Relaxed point defects in SnSi3Cd8O16 (C222)

Each is one defect in a periodic cell, named by the atoms that it adds and removes. Nearby atoms may have rearranged, and its site needn't be the most stable one. Unless it was free, the lattice is the bulk crystal's, which may come from another functional.

Sn in place of one O atom (Cd24O47Si9Sn4, charge +4), loosely relaxed in r2SCAN:
84
Lattice="0 0 10.0088 -9.2035 -5.9397 0 9.2035 -5.9397 0" pbc="T T T"
Cd 1.176 -8.764 0.326
Cd 4.955 -3.351 0.456
Cd -1.54 -3.03 0.988
O -3.58 -7.392 1.127
O -0.759 -8.024 1.223
O -2.258 -10.146 1.349
O 1.929 -6.937 1.252
O 4.086 -5.108 1.274
O 5.393 -8.385 1.411
O -1.937 -5.106 1.402
O 0.733 -3.52 1.398
O -1.099 -0.899 1.515
O -5.587 -4.311 1.722
O -7.341 -7.107 1.908
Cd 5.932 -6.206 1.915
Cd 0.105 -5.837 1.865
Cd -5.273 -6.564 1.966
Sn -7.648 -4.965 2.006
Si -1.448 -9.077 2.291
Si -4.632 -3.23 2.619
Si 1.355 -2.613 2.621
O -0.203 -9.91 3.103
Cd 2.993 -5.836 3.221
Cd -2.721 -6.095 3.44
O 2.535 -3.44 3.395
O -2.316 -8.34 3.484
O 3.643 -8.16 3.52
Cd 8.614 -6.092 3.73
O -3.651 -4.031 3.658
O 0.283 -2.141 3.775
O 1.013 -6.721 3.927
O 5.005 -5.077 3.943
O -0.81 -4.921 3.88
O 6.611 -7.113 3.951
O -7.064 -5.029 3.985
O -4.989 -6.737 4.127
Cd 1.581 -8.777 4.413
Cd 4.604 -2.971 4.373
Cd -1.683 -3.069 4.639
Si 5.969 -5.955 4.913
Si 0.027 -5.861 4.918
Si -6.062 -5.87 5.025
O 7.262 -5.127 5.515
Cd -1.602 -8.851 5.65
Cd 4.578 -8.792 5.696
Cd 1.536 -2.909 5.652
O -1.085 -6.697 5.773
O -7.049 -6.748 5.988
O 0.948 -5.029 5.978
O 5.102 -6.639 6.105
O -5.214 -4.949 6.07
O 0.538 -9.655 6.352
O -3.661 -7.985 6.445
O 2.53 -8.008 6.413
O 3.588 -3.731 6.392
O -0.477 -2.105 6.58
Cd -9.075 -5.88 6.727
Cd 3.01 -5.858 6.704
Cd -3.155 -5.792 6.751
O -2.63 -3.523 6.816
Si -4.655 -8.845 7.437
Si 1.528 -8.845 7.398
Si -1.437 -2.809 7.707
Cd 0.004 -5.789 7.93
Cd 6.032 -5.937 7.972
Cd -6.174 -5.944 8.115
O 0.642 -7.862 8.368
O 5.505 -3.879 8.37
O -1.094 -10.849 8.471
O 2.314 -9.776 8.516
O -1.93 -6.796 8.469
O -5.51 -8.031 8.582
O 4.187 -7.031 8.746
O 2.038 -4.963 8.655
O -0.712 -3.847 8.738
O -1.926 -1.643 8.821
O -4.21 -5.094 8.907
O 1.07 -0.867 8.883
Cd -1.529 -8.835 8.988
Cd 1.535 -2.947 9.284
Cd -4.78 -3.117 9.42
Sn 8.652 -6.23 9.778
Sn 3.024 -6.031 9.935
Sn -2.855 -6 9.963

Sn in place of one O atom (Cd24O47Si9Sn4, charge +3, atomic moments summing to 0.8 μB), relaxed in r2SCAN:
84
Lattice="0 0 10.0088 -9.2035 -5.9397 0 9.2035 -5.9397 0" pbc="T T T"
Sn 0.109 -11.448 0.033
Cd 0.203 -8.4 0.113
Sn -2.81 -6.161 0.093
Cd 4.275 -3.16 0.705
Cd -1.404 -2.856 0.656
O 1.855 -7.1 1.236
O 4.049 -5.265 1.179
O -3.983 -7.2 1.27
O -0.869 -0.717 1.304
O 5.71 -8.133 1.361
O -2.075 -4.907 1.376
O 0.617 -3.792 1.391
O 2.325 -1.968 1.413
O -2.491 -9.796 1.457
O -5.261 -4.065 1.485
O -1.069 -7.665 1.716
Cd 6.147 -5.977 1.834
Cd -5.828 -6.148 1.91
Cd 0.017 -5.764 2.032
Sn 2.118 -9.101 2.104
Si -4.292 -3.064 2.454
Si 1.489 -2.912 2.468
Si -1.715 -8.894 2.592
O 3.666 -8.141 3.175
Cd 3.107 -5.914 3.207
Cd -2.963 -6.023 3.328
O -0.542 -9.77 3.366
Cd 9.062 -6.001 3.382
O 2.501 -3.794 3.405
O 0.55 -2.131 3.565
O -3.537 -3.832 3.651
O -2.624 -8.222 3.784
O 7.01 -6.92 3.917
O 5.168 -5.09 3.912
O -7.042 -4.879 3.891
O 1.038 -6.858 3.994
O -5.189 -6.758 3.995
O -0.929 -5.113 4.023
Cd 4.49 -2.994 4.312
Cd -1.477 -3.008 4.445
Cd 1.097 -8.951 4.775
Si 6.135 -5.955 4.908
Si 0.057 -5.982 4.992
Si -6.158 -5.838 4.954
Cd -4.51 -2.993 5.649
Cd 1.49 -2.904 5.617
O 7.185 -5.105 5.841
Cd -1.723 -8.906 5.867
O 5.167 -6.792 5.933
O -7.219 -6.669 5.876
O 1.009 -5.065 5.945
O -0.886 -6.875 6.002
O -5.181 -5.061 6.006
O 2.649 -8.177 6.292
O 3.533 -3.719 6.289
O -2.45 -3.877 6.486
O -0.548 -2.148 6.52
O -3.634 -8.085 6.749
Cd -3.093 -5.957 6.748
Cd 3.079 -5.935 6.671
Cd -0.02 -11.859 6.845
O 0.551 -9.627 6.824
Si 1.832 -8.859 7.549
Si -1.5 -3.03 7.532
Si 4.403 -3.036 7.494
Cd 0.061 -5.867 7.935
Cd 6.065 -6.155 7.977
Cd -6.087 -5.981 8.04
O 1.324 -7.608 8.497
O 5.089 -4.182 8.454
O 2.643 -9.832 8.557
O -5.643 -8.085 8.571
O 4.132 -7.116 8.605
O -0.62 -3.924 8.588
O -2.402 -2.174 8.592
O -1.275 -11.031 8.674
O 2.077 -4.912 8.665
O -3.947 -5.287 8.762
O 1.075 -0.758 8.807
O -1.581 -7.196 8.95
Cd -2.301 -9.232 9.211
Cd -4.438 -3.182 9.228
Cd 1.43 -2.892 9.253
Sn 2.943 -6.203 9.83

Sn in place of one Cd atom (Cd23O48Si9Sn4, charge +2), loosely relaxed in r2SCAN:
84
Lattice="0 0 10.0088 -9.2035 -5.9397 0 9.2035 -5.9397 0" pbc="T T T"
Cd 1.591 -8.97 0.725
Cd 4.596 -2.966 0.747
Cd -1.587 -2.899 0.729
O 1.091 -10.959 1.287
O -4.045 -6.886 1.253
O 1.948 -6.946 1.28
O 4.024 -4.986 1.252
O -1.975 -4.919 1.284
O -1.107 -0.903 1.292
O -0.741 -7.965 1.421
O 5.421 -7.95 1.371
O -5.434 -3.919 1.372
O 0.699 -3.883 1.427
O -2.477 -9.796 1.515
O 2.461 -2.075 1.512
Cd -0.011 -5.929 1.946
Cd -6.096 -5.954 1.953
Cd 6.077 -5.916 1.955
Si 4.596 -8.904 2.426
Si -1.558 -8.874 2.527
Si 1.533 -2.984 2.529
Cd -0.01 -11.866 3.238
Cd -3.085 -5.92 3.224
Cd 3.066 -5.943 3.223
O -0.558 -9.718 3.523
O 3.608 -8.079 3.457
O -3.622 -3.784 3.462
O 0.546 -2.13 3.527
O -2.472 -8.021 3.612
O 2.443 -3.845 3.611
O -5.183 -6.818 4.036
O 0.941 -6.806 4.027
O 7.091 -6.781 3.964
O -7.11 -5.076 3.963
O -0.956 -5.05 4.03
O 5.157 -5.047 4.04
Cd 1.526 -8.923 4.312
Cd -1.542 -2.934 4.316
Cd -4.609 -8.901 4.41
Si -6.181 -5.936 4.997
Si -0.008 -5.93 4.998
Si 6.161 -5.924 4.999
Cd 4.592 -8.901 5.515
Cd -1.539 -8.899 5.653
Cd 1.526 -2.961 5.652
O -7.145 -6.795 6.006
O 5.252 -6.833 6.012
O 7.124 -5.062 6.006
O -5.266 -5.031 6.008
O -0.935 -6.739 6.125
O 0.92 -5.122 6.128
O 2.576 -8.074 6.352
O -2.598 -3.787 6.361
O 0.538 -9.662 6.479
O -3.628 -8.055 6.537
O 3.606 -3.808 6.543
O -0.557 -2.203 6.472
Cd -0.011 -11.871 6.721
Cd 3.205 -5.968 6.658
Cd -3.224 -5.896 6.664
Si 1.582 -8.822 7.422
Si -1.6 -3.034 7.424
Si -4.612 -8.898 7.561
Sn -0.009 -5.931 7.904
Cd 6.172 -5.953 8.066
Cd -6.196 -5.902 8.064
O 0.837 -7.68 8.37
O -0.854 -4.177 8.372
O 2.338 -9.726 8.568
O -5.49 -7.974 8.601
O 4.111 -6.849 8.646
O 5.469 -3.879 8.606
O -2.348 -2.128 8.572
O -1.057 -10.865 8.692
O -1.734 -6.811 8.744
O -4.13 -5.015 8.651
O 1.033 -0.995 8.691
O 1.711 -5.046 8.752
Cd 4.601 -8.9 9.27
Cd -1.663 -8.926 9.433
Cd 1.653 -2.929 9.433
Sn -0.011 -11.871 9.986
Sn 2.976 -5.979 9.958
Sn -2.996 -5.891 9.962
